Relaxed structures: Li2Mg2TlGaO6

Biaxial strain was applied to Li2Mg2TlGaO6 in the (001) plane. Positive strain is tensile. Indices refer to the conventional cell of the ordered crystal (C2). The atoms and the rest of the lattice relaxed, so that the only stress is the imposed one.

Li2Mg2TlGaO6 (C2), relaxed in r2SCAN:
{"group": "C2", "cell": {"a": 5.245, "b": 9.128, "c": 5.216, "beta": 108.04}, "sites": [["Ga", "2a", 0, 0.675, 0], ["Li", "2a", 0, 0.0034, 0], ["Li", "2b", 0, 0.5159, 0.5], ["Mg", "2a", 0, 0.347, 0], ["Mg", "2b", 0, 0.8441, 0.5], ["O", "4c", 0.2273, 0.5094, 0.237], ["O", "4c", 0.2298, 0.8356, 0.2362], ["O", "4c", 0.2323, 0.6889, 0.7696], ["Tl", "2b", 0, 0.1716, 0.5]]}

Li2Mg2TlGaO6 (C2), relaxed in r2SCAN+D3(BJ):
{"group": "C2", "cell": {"a": 5.223, "b": 9.073, "c": 5.196, "beta": 108.09}, "sites": [["Ga", "2a", 0, 0.6748, 0], ["Li", "2a", 0, 0.0039, 0], ["Li", "2b", 0, 0.5152, 0.5], ["Mg", "2a", 0, 0.3469, 0], ["Mg", "2b", 0, 0.8447, 0.5], ["O", "4c", 0.2275, 0.5089, 0.2374], ["O", "4c", 0.2298, 0.8366, 0.2361], ["O", "4c", 0.2324, 0.6881, 0.7698], ["Tl", "2b", 0, 0.1718, 0.5]]}

Li2Mg2TlGaO6 (C2), -0.75% biaxial strain in the (001) plane, relaxed in r2SCAN:
{"group": "C2", "cell": {"a": 5.205, "b": 9.059, "c": 5.23, "beta": 107.9}, "sites": [["Ga", "2a", 0, 0.6749, 0], ["Li", "2a", 0, 0.0041, 0], ["Li", "2b", 0, 0.515, 0.5], ["Mg", "2a", 0, 0.3468, 0], ["Mg", "2b", 0, 0.8445, 0.5], ["O", "4c", 0.2276, 0.5091, 0.237], ["O", "4c", 0.23, 0.8365, 0.2359], ["O", "4c", 0.2326, 0.6882, 0.7698], ["Tl", "2b", 0, 0.1719, 0.5]]}

Li2Mg2TlGaO6 (C2), -0.75% biaxial strain in the (001) plane, relaxed in PBEsol:
{"group": "C2", "cell": {"a": 5.215, "b": 9.061, "c": 5.242, "beta": 108.02}, "sites": [["Ga", "2a", 0, 0.6746, 0], ["Li", "2a", 0, 0.0056, 0], ["Li", "2b", 0, 0.516, 0.5], ["Mg", "2a", 0, 0.346, 0], ["Mg", "2b", 0, 0.8443, 0.5], ["O", "4c", 0.2277, 0.5088, 0.2372], ["O", "4c", 0.2297, 0.8367, 0.2354], ["O", "4c", 0.233, 0.6876, 0.7694], ["Tl", "2b", 0, 0.1721, 0.5]]}

Li2Mg2TlGaO6 (C2), +0.75% biaxial strain in the (001) plane, relaxed in r2SCAN:
{"group": "C2", "cell": {"a": 5.284, "b": 9.196, "c": 5.203, "beta": 108.18}, "sites": [["Ga", "2a", 0, 0.6751, 0], ["Li", "2a", 0, 0.0026, 0], ["Li", "2b", 0, 0.5171, 0.5], ["Mg", "2a", 0, 0.3472, 0], ["Mg", "2b", 0, 0.8437, 0.5], ["O", "4c", 0.2269, 0.5098, 0.2371], ["O", "4c", 0.2295, 0.8346, 0.2364], ["O", "4c", 0.232, 0.6895, 0.7695], ["Tl", "2b", 0, 0.1713, 0.5]]}

Li2Mg2TlGaO6 (C2), +0.75% biaxial strain in the (001) plane, relaxed in PBEsol:
{"group": "C2", "cell": {"a": 5.294, "b": 9.198, "c": 5.214, "beta": 108.3}, "sites": [["Ga", "2a", 0, 0.6747, 0], ["Li", "2a", 0, 0.0044, 0], ["Li", "2b", 0, 0.5182, 0.5], ["Mg", "2a", 0, 0.3464, 0], ["Mg", "2b", 0, 0.8436, 0.5], ["O", "4c", 0.2269, 0.5095, 0.2372], ["O", "4c", 0.2292, 0.8347, 0.2359], ["O", "4c", 0.2326, 0.6889, 0.7692], ["Tl", "2b", 0, 0.1715, 0.5]]}

Li2Mg2TlGaO6 (C2), +1.5% biaxial strain in the (001) plane, relaxed in r2SCAN:
{"group": "C2", "cell": {"a": 5.323, "b": 9.265, "c": 5.19, "beta": 108.33}, "sites": [["Ga", "2a", 0, 0.6752, 0], ["Li", "2a", 0, 0.0017, 0], ["Li", "2b", 0, 0.5185, 0.5], ["Mg", "2a", 0, 0.3474, 0], ["Mg", "2b", 0, 0.8433, 0.5], ["O", "4c", 0.2265, 0.5101, 0.2371], ["O", "4c", 0.2292, 0.8336, 0.2366], ["O", "4c", 0.2317, 0.6901, 0.7693], ["Tl", "2b", 0, 0.171, 0.5]]}

Li2Mg2TlGaO6 (C2), +1.5% biaxial strain in the (001) plane, relaxed in PBEsol:
{"group": "C2", "cell": {"a": 5.333, "b": 9.266, "c": 5.2, "beta": 108.46}, "sites": [["Ga", "2a", 0, 0.6747, 0], ["Li", "2a", 0, 0.0037, 0], ["Li", "2b", 0, 0.5196, 0.5], ["Mg", "2a", 0, 0.3465, 0], ["Mg", "2b", 0, 0.8432, 0.5], ["O", "4c", 0.2264, 0.5099, 0.2372], ["O", "4c", 0.2288, 0.8336, 0.2361], ["O", "4c", 0.2324, 0.6895, 0.769], ["Tl", "2b", 0, 0.1713, 0.5]]}

Li2Mg2TlGaO6 (C2), +1.5% biaxial strain in the (001) plane, relaxed in r2SCAN+D3(BJ):
{"group": "C2", "cell": {"a": 5.302, "b": 9.209, "c": 5.168, "beta": 108.39}, "sites": [["Ga", "2a", 0, 0.675, 0], ["Li", "2a", 0, 0.0024, 0], ["Li", "2b", 0, 0.5174, 0.5], ["Mg", "2a", 0, 0.3473, 0], ["Mg", "2b", 0, 0.8439, 0.5], ["O", "4c", 0.2268, 0.5096, 0.2374], ["O", "4c", 0.2293, 0.8347, 0.2366], ["O", "4c", 0.2319, 0.6894, 0.7696], ["Tl", "2b", 0, 0.1713, 0.5]]}

Li2Mg2TlGaO6 (C2), +1.5% biaxial strain in the (001) plane, other dimensions held, relaxed in r2SCAN:
{"group": "C2", "cell": {"a": 5.323, "b": 9.265, "c": 5.224, "beta": 108.29}, "sites": [["Ga", "2a", 0, 0.6753, 0], ["Li", "2a", 0, 0.0021, 0], ["Li", "2b", 0, 0.5188, 0.5], ["Mg", "2a", 0, 0.3472, 0], ["Mg", "2b", 0, 0.8429, 0.5], ["O", "4c", 0.2264, 0.5103, 0.2368], ["O", "4c", 0.2291, 0.8331, 0.2364], ["O", "4c", 0.2319, 0.6903, 0.7693], ["Tl", "2b", 0, 0.171, 0.5]]}

Li2Mg2TlGaO6 (C2), +1.5% biaxial strain in the (001) plane, other dimensions held, relaxed in PBEsol:
{"group": "C2", "cell": {"a": 5.333, "b": 9.266, "c": 5.235, "beta": 108.41}, "sites": [["Ga", "2a", 0, 0.6749, 0], ["Li", "2a", 0, 0.0041, 0], ["Li", "2b", 0, 0.52, 0.5], ["Mg", "2a", 0, 0.3463, 0], ["Mg", "2b", 0, 0.8427, 0.5], ["O", "4c", 0.2264, 0.5101, 0.2369], ["O", "4c", 0.2288, 0.8331, 0.2358], ["O", "4c", 0.2325, 0.6896, 0.769], ["Tl", "2b", 0, 0.1712, 0.5]]}
